Relaxed surfaces of Ta3W4 (I4/mmm)

Miller indices refer to the conventional cell with roughly a = 3.2 Å, c = 22.6 Å. A slab's termination, or an adsorbate's site, needn't be the most stable one. Unless it was free, the lattice is the bulk crystal's, which may come from another functional.

A (110) slab (12 Ta and 16 W atoms), relaxed in RPBE:
28
Lattice="4.5893 0 0 -2.2947 11.3895 0 0 0 21.784" pbc="T T F"
Ta 0 0 7.5
W 2.295 1.645 7.492
Ta 0 3.25 7.489
Ta 2.295 8.14 7.489
W 0 9.744 7.492
W 2.295 4.957 7.554
W 0 6.432 7.554
Ta 2.295 0 9.728
W 0 1.638 9.735
Ta 2.295 3.249 9.733
W 0 4.919 9.743
W 2.295 6.47 9.743
Ta 0 8.141 9.733
W 2.295 9.752 9.735
W 2.295 1.638 12.049
W 2.295 4.919 12.041
W 0 6.47 12.041
W 0 9.752 12.049
Ta 0 0 12.056
Ta 0 3.249 12.051
Ta 2.295 8.141 12.051
W 0 4.957 14.23
W 2.295 6.432 14.23
Ta 2.295 0 14.284
W 0 1.645 14.292
Ta 2.295 3.25 14.295
Ta 0 8.14 14.295
W 2.295 9.744 14.292

A (110) slab with N added as an adsorbate (1 N, 24 Ta and 32 W atoms), relaxed in RPBE with the first 28 atoms held:
57
Lattice="9.1787 0 0 -2.2947 11.3895 0 0 0 21.784" pbc="T T F"
Ta 0 0 6.25
Ta 4.589 0 6.25
W 2.295 1.645 6.242
W 6.884 1.645 6.242
Ta 0 3.25 6.239
Ta 4.589 3.25 6.239
Ta 2.295 8.14 6.239
Ta 6.884 8.14 6.239
W 0 9.744 6.242
W 4.589 9.744 6.242
W 2.295 4.957 6.304
W 6.884 4.957 6.304
W 0 6.432 6.304
W 4.589 6.432 6.304
Ta 2.295 0 8.478
Ta 6.884 0 8.478
W 0 1.638 8.485
W 4.589 1.638 8.485
Ta 2.295 3.249 8.483
Ta 6.884 3.249 8.483
W 0 4.919 8.493
W 4.589 4.919 8.493
W 2.295 6.47 8.493
W 6.884 6.47 8.493
Ta 0 8.141 8.483
Ta 4.589 8.141 8.483
W 2.295 9.752 8.485
W 6.884 9.752 8.485
Ta 4.591 0.034 10.774
W 6.895 1.646 10.789
W 2.284 1.65 10.792
Ta -0.01 3.246 10.787
Ta 4.602 3.241 10.795
W 2.295 4.889 10.763
W 6.885 4.928 10.787
W -0.003 6.459 10.806
W 4.592 6.452 10.808
Ta 2.295 8.148 10.838
Ta 6.883 8.141 10.819
W 0.001 9.762 10.82
W 4.587 9.757 10.817
Ta 6.882 11.383 10.799
Ta 2.213 0.038 13.043
Ta 6.965 0.04 13.046
W -0.015 1.667 13.036
W -0.06 4.908 12.991
W 4.65 4.899 12.992
W 2.296 6.175 12.994
W 6.884 6.466 13.014
Ta 0.03 8.138 13.045
Ta 4.558 8.139 13.044
W 4.609 1.652 13.053
Ta 2.286 3.208 13.061
Ta 6.897 3.244 13.058
W 6.881 9.706 13.083
W 2.295 10.094 13.079
N 2.294 8.135 13.326

A (110) slab with N added as an adsorbate (1 N, 24 Ta and 32 W atoms), relaxed in RPBE with the first 28 atoms held:
57
Lattice="9.1787 0 0 -2.2947 11.3895 0 0 0 21.784" pbc="T T F"
Ta 0 0 6.25
Ta 4.589 0 6.25
W 2.295 1.645 6.242
W 6.884 1.645 6.242
Ta 0 3.25 6.239
Ta 4.589 3.25 6.239
Ta 2.295 8.14 6.239
Ta 6.884 8.14 6.239
W 0 9.744 6.242
W 4.589 9.744 6.242
W 2.295 4.957 6.304
W 6.884 4.957 6.304
W 0 6.432 6.304
W 4.589 6.432 6.304
Ta 2.295 0 8.478
Ta 6.884 0 8.478
W 0 1.638 8.485
W 4.589 1.638 8.485
Ta 2.295 3.249 8.483
Ta 6.884 3.249 8.483
W 0 4.919 8.493
W 4.589 4.919 8.493
W 2.295 6.47 8.493
W 6.884 6.47 8.493
Ta 0 8.141 8.483
Ta 4.589 8.141 8.483
W 2.295 9.752 8.485
W 6.884 9.752 8.485
Ta 0 0 10.781
Ta 4.589 0 10.825
W 2.29 1.638 10.821
W 6.888 1.638 10.821
Ta 4.588 3.244 10.803
Ta 0 3.271 10.775
W 2.3 4.92 10.787
W 6.879 4.916 10.79
W 0.005 6.474 10.79
W 4.584 6.47 10.787
Ta 2.296 8.145 10.803
Ta 6.884 8.118 10.775
W -0.004 9.751 10.821
W 4.594 9.752 10.821
W -0.002 4.944 12.962
W 4.59 4.969 12.976
W 2.294 6.421 12.976
W 6.886 6.446 12.962
Ta 2.322 0.004 13.1
W -0.003 1.645 13.073
W 4.59 1.63 13.064
Ta 2.313 3.249 13.061
Ta 6.865 3.246 13.054
Ta 0.019 8.144 13.054
Ta 4.571 8.14 13.061
W 6.887 9.744 13.073
W 2.294 9.76 13.064
Ta 4.562 11.386 13.1
N 0 0 14.14

A (110) slab (24 Ta and 32 W atoms), relaxed in RPBE with the first 28 atoms held:
56
Lattice="9.1787 0 0 -2.2947 11.3895 0 0 0 21.784" pbc="T T F"
Ta 0 0 6.25
Ta 4.589 0 6.25
W 2.295 1.645 6.242
W 6.884 1.645 6.242
Ta 0 3.25 6.239
Ta 4.589 3.25 6.239
Ta 2.295 8.14 6.239
Ta 6.884 8.14 6.239
W 0 9.744 6.242
W 4.589 9.744 6.242
W 2.295 4.957 6.304
W 6.884 4.957 6.304
W 0 6.432 6.304
W 4.589 6.432 6.304
Ta 2.295 0 8.478
Ta 6.884 0 8.478
W 0 1.638 8.485
W 4.589 1.638 8.485
Ta 2.295 3.249 8.483
Ta 6.884 3.249 8.483
W 0 4.919 8.493
W 4.589 4.919 8.493
W 2.295 6.47 8.493
W 6.884 6.47 8.493
Ta 0 8.141 8.483
Ta 4.589 8.141 8.483
W 2.295 9.752 8.485
W 6.884 9.752 8.485
Ta 0 -0.001 10.807
Ta 4.59 0 10.807
W 2.294 1.637 10.802
W 6.884 1.637 10.8
Ta -0.001 3.248 10.802
Ta 4.59 3.247 10.803
W 2.295 4.918 10.793
W 6.884 4.919 10.793
W 0 6.469 10.792
W 4.589 6.468 10.792
Ta 2.295 8.14 10.802
Ta 6.884 8.14 10.803
W 0.001 9.752 10.802
W 4.589 9.751 10.801
Ta 2.293 0 13.032
W -0.001 1.646 13.042
W 4.59 1.643 13.042
Ta 2.294 3.248 13.047
Ta 6.883 3.249 13.048
W 0 4.955 12.981
W 4.593 4.955 12.982
W 2.294 6.429 12.982
W 6.881 6.432 12.981
Ta 0.002 8.138 13.046
Ta 4.589 8.137 13.047
W 2.296 9.745 13.041
W 6.883 9.74 13.041
Ta 4.592 11.388 13.033

A (110) slab with O added as an adsorbate (1 O, 24 Ta and 32 W atoms), relaxed in RPBE with the first 28 atoms held:
57
Lattice="9.1787 0 0 -2.2947 11.3895 0 0 0 21.784" pbc="T T F"
Ta 0 0 6.25
Ta 4.589 0 6.25
W 2.295 1.645 6.242
W 6.884 1.645 6.242
Ta 0 3.25 6.239
Ta 4.589 3.25 6.239
Ta 2.295 8.14 6.239
Ta 6.884 8.14 6.239
W 0 9.744 6.242
W 4.589 9.744 6.242
W 2.295 4.957 6.304
W 6.884 4.957 6.304
W 0 6.432 6.304
W 4.589 6.432 6.304
Ta 2.295 0 8.478
Ta 6.884 0 8.478
W 0 1.638 8.485
W 4.589 1.638 8.485
Ta 2.295 3.249 8.483
Ta 6.884 3.249 8.483
W 0 4.919 8.493
W 4.589 4.919 8.493
W 2.295 6.47 8.493
W 6.884 6.47 8.493
Ta 0 8.141 8.483
Ta 4.589 8.141 8.483
W 2.295 9.752 8.485
W 6.884 9.752 8.485
Ta 4.585 0.001 10.811
Ta 9.172 0.006 10.811
W 2.297 1.64 10.795
W 6.88 1.641 10.8
Ta 0.001 3.25 10.803
Ta 4.59 3.246 10.797
W 2.301 4.917 10.792
W 6.884 4.922 10.79
W 0.007 6.466 10.788
W 4.587 6.467 10.791
Ta 2.293 8.137 10.805
Ta 6.88 8.138 10.803
W -0.005 9.749 10.818
W 4.585 9.751 10.798
W 4.59 1.639 13.048
W -0.019 1.651 13.024
Ta 2.309 3.224 13.037
Ta 6.876 3.274 13.046
W 4.59 4.936 12.983
W 0.019 4.973 12.973
W 2.306 6.426 12.992
W 6.877 6.428 12.961
W 2.368 9.744 13.024
W 6.802 9.745 13.046
Ta 4.583 11.387 13.043
Ta 0 8.149 13.106
Ta 4.581 8.131 13.062
Ta -0.017 11.379 13.1
O -0.621 9.741 14.25

A (107) slab (12 Ta and 16 W atoms), relaxed in RPBE:
28
Lattice="3.2451 0 0 -1.6226 16.0849 0 0 0 21.863" pbc="T T F"
Ta 0 0.024 7.512
Ta 1.623 6.892 7.523
W 0 9.209 7.533
Ta 1.623 11.514 7.507
W 0 13.824 7.537
W 1.623 2.366 7.62
W 0 4.537 7.565
W 1.623 0.049 9.799
W 0 2.278 9.775
Ta 1.623 4.617 9.804
W 0 6.91 9.764
Ta 1.623 9.21 9.761
W 0 11.518 9.76
Ta 1.623 13.817 9.755
Ta 1.623 2.312 12.108
W 0 4.611 12.103
Ta 1.623 6.919 12.102
W 0 9.219 12.099
Ta 1.623 11.513 12.059
W 0 13.852 12.089
W 1.623 16.08 12.064
W 1.623 13.764 14.243
W 0 2.306 14.326
W 0 6.92 14.33
Ta 1.623 9.237 14.34
W 0 11.592 14.298
Ta 1.623 0.021 14.351
Ta 1.623 4.615 14.356

A (107) slab with N added as an adsorbate (1 N, 24 Ta and 32 W atoms), relaxed in RPBE with the first 28 atoms held:
57
Lattice="6.4903 0 0 -1.6226 16.0849 0 0 0 21.863" pbc="T T F"
Ta 0 0.024 6.262
Ta 3.245 0.024 6.262
W 0 4.537 6.315
W 3.245 4.537 6.315
Ta 1.623 6.892 6.273
Ta 4.868 6.892 6.273
W 0 9.209 6.283
W 3.245 9.209 6.283
Ta 1.623 11.514 6.257
Ta 4.868 11.514 6.257
W 0 13.824 6.287
W 3.245 13.824 6.287
W 1.623 2.366 6.37
W 4.868 2.366 6.37
W 1.623 0.049 8.549
W 4.868 0.049 8.549
W 0 2.278 8.525
W 3.245 2.278 8.525
W 0 6.91 8.514
W 3.245 6.91 8.514
Ta 1.623 9.21 8.511
Ta 4.868 9.21 8.511
W 0 11.518 8.51
W 3.245 11.518 8.51
Ta 1.623 13.817 8.505
Ta 4.868 13.817 8.505
Ta 1.623 4.617 8.554
Ta 4.868 4.617 8.554
Ta 1.623 2.311 10.847
Ta 1.622 6.922 10.841
Ta 4.867 6.911 10.823
Ta 1.622 11.516 10.816
Ta 4.867 11.522 10.804
W 0.001 13.856 10.831
W 3.245 13.856 10.832
W 1.622 16.078 10.806
W 4.867 16.079 10.805
Ta 4.868 2.309 10.852
W -0.002 4.606 10.863
W 3.247 4.607 10.862
W -0.003 9.226 10.864
W 3.248 9.225 10.863
W 1.626 13.776 12.995
W 4.868 13.782 12.997
Ta 1.621 0.029 13.094
Ta 4.869 0.026 13.096
W 0.01 2.286 13.082
W 3.236 2.287 13.08
Ta 1.625 4.523 13.11
Ta 4.869 4.557 13.124
W 0.025 6.946 13.118
W 3.221 6.942 13.116
Ta 4.868 9.258 13.053
W -0.004 11.647 13.057
W 3.248 11.649 13.057
Ta 1.622 9.354 13.16
N 1.623 7.404 14.176

A (107) slab with O added as an adsorbate (1 O, 24 Ta and 32 W atoms), relaxed in RPBE with the first 28 atoms held:
57
Lattice="6.4903 0 0 -1.6226 16.0849 0 0 0 21.863" pbc="T T F"
Ta 0 0.024 6.262
Ta 3.245 0.024 6.262
W 0 4.537 6.315
W 3.245 4.537 6.315
Ta 1.623 6.892 6.273
Ta 4.868 6.892 6.273
W 0 9.209 6.283
W 3.245 9.209 6.283
Ta 1.623 11.514 6.257
Ta 4.868 11.514 6.257
W 0 13.824 6.287
W 3.245 13.824 6.287
W 1.623 2.366 6.37
W 4.868 2.366 6.37
W 1.623 0.049 8.549
W 4.868 0.049 8.549
W 0 2.278 8.525
W 3.245 2.278 8.525
W 0 6.91 8.514
W 3.245 6.91 8.514
Ta 1.623 9.21 8.511
Ta 4.868 9.21 8.511
W 0 11.518 8.51
W 3.245 11.518 8.51
Ta 1.623 13.817 8.505
Ta 4.868 13.817 8.505
Ta 1.623 4.617 8.554
Ta 4.868 4.617 8.554
Ta 4.869 2.308 10.849
W 0 4.604 10.843
W 3.245 4.603 10.847
W 3.245 9.213 10.835
Ta 1.625 11.515 10.814
Ta 4.864 11.515 10.814
W 0 13.856 10.834
W 3.245 13.856 10.833
W -1.623 16.079 10.809
W 1.623 16.081 10.809
Ta 1.623 2.308 10.85
Ta 1.627 6.918 10.856
Ta 4.862 6.916 10.857
W 0 9.219 10.857
W 0 6.815 13.047
W 3.245 11.626 13.01
W 1.616 13.782 12.998
W 4.875 13.784 12.997
Ta 1.628 0.028 13.091
Ta 4.864 0.034 13.098
W -0.003 2.291 13.07
W 3.249 2.3 13.071
Ta 1.622 4.586 13.1
Ta 4.868 4.582 13.1
W 3.244 6.912 13.089
Ta 1.613 9.239 13.132
Ta 4.879 9.243 13.134
W -0.001 11.666 13.076
O 0 9.928 14.266

A (107) slab with O added as an adsorbate (1 O, 24 Ta and 32 W atoms), relaxed in RPBE with the first 28 atoms held:
57
Lattice="6.4903 0 0 -1.6226 16.0849 0 0 0 21.863" pbc="T T F"
Ta 0 0.024 6.262
Ta 3.245 0.024 6.262
W 0 4.537 6.315
W 3.245 4.537 6.315
Ta 1.623 6.892 6.273
Ta 4.868 6.892 6.273
W 0 9.209 6.283
W 3.245 9.209 6.283
Ta 1.623 11.514 6.257
Ta 4.868 11.514 6.257
W 0 13.824 6.287
W 3.245 13.824 6.287
W 1.623 2.366 6.37
W 4.868 2.366 6.37
W 1.623 0.049 8.549
W 4.868 0.049 8.549
W 0 2.278 8.525
W 3.245 2.278 8.525
W 0 6.91 8.514
W 3.245 6.91 8.514
Ta 1.623 9.21 8.511
Ta 4.868 9.21 8.511
W 0 11.518 8.51
W 3.245 11.518 8.51
Ta 1.623 13.817 8.505
Ta 4.868 13.817 8.505
Ta 1.623 4.617 8.554
Ta 4.868 4.617 8.554
Ta 1.623 2.308 10.848
Ta 4.867 6.911 10.831
W -0.003 9.225 10.848
W 3.249 9.224 10.848
Ta 1.622 11.515 10.81
Ta 4.868 11.519 10.803
W 0 13.852 10.833
W 3.246 13.853 10.834
W 1.623 16.076 10.808
W 4.867 16.078 10.807
Ta 4.868 2.311 10.854
W -0.002 4.607 10.86
W 3.246 4.609 10.859
Ta 1.623 6.922 10.859
Ta 4.869 9.244 13.039
W 1.625 13.767 12.989
W 4.869 13.769 12.996
Ta 1.622 0.025 13.092
Ta 4.869 0.024 13.098
W 0.002 2.281 13.078
W 3.243 2.286 13.079
Ta 1.623 4.511 13.098
Ta 4.869 4.598 13.117
W 0.004 6.937 13.117
W 3.243 6.935 13.116
Ta 1.624 9.321 13.135
W 0.003 11.627 13.052
W 3.242 11.629 13.053
O 1.623 7.487 14.267
